Relaxed crystal structures

BiMg2FeO6 (R3), relaxed in HSE06:
{"group": "R3", "cell": {"a": 5.217, "c": 14.023}, "sites": [["Bi", "3a", 0, 0, 0], ["Mg", "3a", 0, 0, 0.2084], ["Mg", "3a", 0, 0, 0.708], ["Fe", "3a", 0, 0, 0.4966], ["O", "9b", 0.0125, 0.7009, 0.1027], ["O", "9b", 0.0354, 0.3717, 0.2679]]}

MgFeGe2O6 (R3), relaxed in HSE06:
{"group": "R3", "cell": {"a": 4.956, "c": 13.949}, "sites": [["Mg", "3a", 0, 0, 0.36], ["Fe", "3a", 0, 0, 0.6411], ["Ge", "3a", 0, 0, 0.1562], ["Ge", "3a", 0, 0, 0.8464], ["O", "9b", 0.3168, 0.0323, 0.2445], ["O", "9b", 0.6826, 0.9768, 0.7595]]}

Ni2FeSbO6 (R3), relaxed in HSE06:
{"group": "R3", "cell": {"a": 5.117, "c": 13.866}, "sites": [["Ni", "3a", 0, 0, 0.355], ["Ni", "3a", 0, 0, 0.6504], ["Sb", "3a", 0, 0, 0.1523], ["Fe", "3a", 0, 0, 0.857], ["O", "9b", 0.3028, 0.0065, 0.2481], ["O", "9b", 0.6873, 0.9867, 0.7537]]}

FeAlCr2O6 (R3), relaxed in HSE06:
{"group": "R3", "cell": {"a": 4.931, "c": 13.446}, "sites": [["Cr", "3a", 0, 0, 0], ["Al", "3a", 0, 0, 0.2015], ["Cr", "3a", 0, 0, 0.6946], ["Fe", "3a", 0, 0, 0.4908], ["O", "9b", -0.0113, 0.6973, 0.101], ["O", "9b", 0.0289, 0.3467, 0.2658]]}

FeSc2AlO6 (R3), relaxed in HSE06:
{"group": "R3", "cell": {"a": 5.119, "c": 13.763}, "sites": [["Sc", "3a", 0, 0, 0.355], ["Sc", "3a", 0, 0, 0.6363], ["Al", "3a", 0, 0, 0.1447], ["Fe", "3a", 0, 0, 0.8468], ["O", "9b", 0.2961, 0.005, 0.2382], ["O", "9b", 0.676, 0.9695, 0.7454]]}

Ni2FeTaO6 (R3), relaxed in HSE06:
{"group": "R3", "cell": {"a": 5.104, "c": 13.923}, "sites": [["Ni", "3a", 0, 0, 0.355], ["Ni", "3a", 0, 0, 0.6558], ["Ta", "3a", 0, 0, 0.1523], ["Fe", "3a", 0, 0, 0.8651], ["O", "9b", 0.3044, 0.0057, 0.2531], ["O", "9b", 0.6832, 0.9847, 0.7577]]}

NiFeCrSnO6 (R3), relaxed in r2SCANh:
{"group": "R3", "cell": {"a": 5.094, "c": 13.849}, "sites": [["Sn", "3a", 0, 0, 0], ["Cr", "3a", 0, 0, 0.2029], ["Ni", "3a", 0, 0, 0.7057], ["Fe", "3a", 0, 0, 0.4998], ["O", "9b", 0.0039, 0.7023, 0.1073], ["O", "9b", 0.0325, 0.3546, 0.2704]]}

FeIn2GaO6 (R3), relaxed in r2SCANh:
{"group": "R3", "cell": {"a": 5.239, "c": 14.096}, "sites": [["In", "3a", 0, 0, 0.358], ["In", "3a", 0, 0, 0.6365], ["Ga", "3a", 0, 0, 0.1452], ["Fe", "3a", 0, 0, 0.8493], ["O", "9b", 0.3057, 0.0178, 0.2417], ["O", "9b", 0.6852, 0.9745, 0.7503]]}

FeIn2CrO6 (R3), relaxed in HSE06:
{"group": "R3", "cell": {"a": 5.244, "c": 14.15}, "sites": [["In", "3a", 0, 0, 0.358], ["In", "3a", 0, 0, 0.6351], ["Cr", "3a", 0, 0, 0.149], ["Fe", "3a", 0, 0, 0.8451], ["O", "9b", 0.305, 0.0161, 0.239], ["O", "9b", 0.6861, 0.9752, 0.7481]]}

FeIn2CrO6 (R3), relaxed in HSE06:
{"group": "R3", "cell": {"a": 5.257, "c": 13.906}, "sites": [["Cr", "3a", 0, 0, 0.002], ["In", "3a", 0, 0, 0.2149], ["In", "3a", 0, 0, 0.7101], ["Fe", "3a", 0, 0, 0.4952], ["O", "9b", 0.0334, 0.7211, 0.0958], ["O", "9b", 0.0136, 0.3843, 0.264]]}

FeIn2CrO6 (Ibca), relaxed in HSE06:
{"group": "Ibca", "cell": {"a": 9.712, "b": 9.728, "c": 9.772}, "sites": [["Cr", "8b", 0.25, 0.25, 0.25], ["Fe", "8c", 0.4639, 0, 0.25], ["In", "8d", 0.25, 0.4668, 0], ["In", "8e", 0, 0.25, 0.4644], ["O", "16f", 0.3878, 0.1543, 0.3749], ["O", "16f", 0.384, 0.3884, 0.1671], ["O", "16f", 0.1599, 0.3796, 0.3801]]}
